Relaxed point defects in LaNiSb (P63/mmc)

Each is one defect in a periodic cell, named by the atoms that it adds and removes. Nearby atoms may have rearranged, and its site needn't be the most stable one. Unless it was free, the lattice is the bulk crystal's, which may come from another functional.

One La vacancy (La15Ni16Sb16), relaxed in r2SCAN:
47
Lattice="-6.5946 -3.8074 -8.5402 2.1982 11.4222 0 4.3964 22.8444 -17.0805" pbc="T T T"
Ni 0.002 25.425 -23.462
Sb 0.009 27.979 -23.478
La -2.182 19.046 -21.353
La -0.007 22.856 -21.351
Ni 2.147 24.132 -19.292
Sb -2.235 13.981 -19.197
Ni -2.184 16.512 -19.193
Sb 0.02 17.767 -19.18
Ni 0.02 20.318 -19.228
Sb 2.232 21.595 -19.226
La 0.074 22.851 -17.086
La 2.225 26.606 -17.08
La 4.439 30.52 -17.086
Sb -2.207 16.481 -14.981
Ni -0.019 17.762 -14.968
Sb -0.019 20.295 -14.981
Sb 4.397 27.963 -14.964
Ni -2.16 13.941 -14.922
Ni 2.165 21.556 -14.865
Sb 2.253 24.092 -14.938
Ni 4.406 25.437 -14.869
La -2.176 11.383 -12.81
La 0 15.23 -12.81
La 2.176 19.076 -12.81
Ni -4.406 5.022 -10.752
Ni -2.165 8.903 -10.756
Sb -4.397 2.496 -10.657
Sb -2.253 6.367 -10.683
Ni 0.019 12.697 -10.652
Ni 2.16 16.518 -10.699
Sb 0.019 10.164 -10.64
Sb 2.207 13.978 -10.64
La -4.439 -0.061 -8.534
La -2.225 3.853 -8.54
La -0.074 7.608 -8.534
La 2.198 11.422 -8.54
Sb -2.232 8.864 -6.394
Ni -0.02 10.142 -6.393
Sb -0.02 12.693 -6.44
Ni 2.184 13.947 -6.428
Sb 2.235 16.478 -6.424
Ni -2.147 6.327 -6.329
La -2.198 3.807 -4.27
La 0.007 7.603 -4.27
La 2.182 11.413 -4.267
Ni -0.002 5.034 -2.158
Sb -0.009 2.48 -2.143

One Ni vacancy (La16Ni15Sb16), relaxed in r2SCAN:
47
Lattice="-6.5946 -3.8074 -8.5402 2.1982 11.4222 0 4.3964 22.8444 -17.0805" pbc="T T T"
Ni 0.015 25.372 -23.486
Sb 0.009 27.904 -23.486
La -2.198 19.009 -21.355
La 0.032 22.863 -21.349
Sb -2.201 13.965 -19.208
Ni -2.193 16.502 -19.216
Sb 0.005 17.771 -19.216
Ni -0.005 20.307 -19.239
Sb 2.2 21.57 -19.208
Ni 2.193 24.111 -19.195
La -2.207 11.417 -17.083
La -0.024 15.244 -17.076
La -2.196 19.043 -17.091
La 2.197 19.028 -17.071
Ni -2.21 13.977 -14.945
Sb -2.208 16.514 -14.945
Ni -0.002 17.764 -14.945
Sb -0.002 20.301 -14.945
Ni 2.206 21.557 -14.945
Sb 2.179 24.103 -14.945
Sb 4.4 27.915 -14.945
La -4.394 7.621 -12.8
La -2.207 11.417 -12.808
La -0.024 15.244 -12.815
La 2.197 19.028 -12.82
Sb -4.4 2.543 -10.682
Ni -4.391 5.08 -10.675
Sb -2.193 6.348 -10.675
Ni -2.203 8.885 -10.652
Sb 0.002 10.148 -10.682
Ni -0.005 12.688 -10.696
Sb 2.197 13.96 -10.724
Ni 2.196 16.494 -10.698
La 0.006 15.228 -8.55
La -4.396 7.587 -8.536
La -0.008 7.618 -8.53
La -2.167 11.44 -8.542
Ni -2.202 6.346 -6.405
Sb -2.201 8.89 -6.405
Ni -0.002 10.172 -6.405
Sb 0.021 12.703 -6.405
Ni 2.216 13.971 -6.405
Sb 2.192 16.499 -6.405
La -2.192 3.806 -4.26
La -0.008 7.618 -4.28
Sb -0.001 2.538 -2.087
Ni -0.002 5.072 -2.112

One Sb vacancy (La16Ni16Sb15), relaxed in r2SCAN:
47
Lattice="-6.5946 -3.8074 -8.5402 2.1982 11.4222 0 4.3964 22.8444 -17.0805" pbc="T T T"
Ni 0.012 25.401 -23.475
Sb 0.032 27.943 -23.485
La -0.055 22.816 -21.326
La 2.198 26.687 -21.311
Sb -2.2 13.913 -19.215
Ni -2.185 16.458 -19.215
Sb -0.031 17.858 -19.215
Ni -1.117 20.813 -19.215
Sb 2.153 21.602 -19.215
Ni 2.253 24.149 -19.215
La -2.253 11.394 -17.104
La 0 15.265 -17.119
La 4.459 30.461 -17.074
Ni -2.186 13.978 -14.955
Ni 2.217 21.582 -14.955
Sb 2.203 24.12 -15.008
Sb -2.167 16.521 -14.945
Ni 0.028 17.788 -14.945
Sb 0.022 20.314 -14.945
Ni 4.413 25.396 -14.877
Sb 4.411 27.942 -14.944
La -4.369 7.602 -12.771
La -2.177 11.438 -12.843
La 0.051 15.205 -12.838
La 2.228 19.096 -12.816
La 4.397 22.906 -12.838
Sb -4.285 2.552 -10.675
Ni -4.428 5.113 -10.675
Sb -2.139 6.279 -10.675
Ni -2.124 8.883 -10.675
Sb 0.065 10.248 -10.675
Ni 0.81 13.162 -10.675
Ni 2.076 15.283 -10.675
La -4.369 7.602 -8.578
La -4.375 0.016 -8.506
La 0.03 7.674 -8.533
La 2.199 11.484 -8.512
La 0.051 15.205 -8.512
Ni 2.215 13.974 -6.472
Ni -2.17 6.365 -6.404
Sb -2.176 8.892 -6.404
Ni 0.019 10.16 -6.394
Sb 2.213 16.52 -6.405
Sb 0.005 12.698 -6.341
La 0.063 7.616 -4.276
Sb 0.049 2.57 -2.134
Ni 0.033 5.146 -2.134
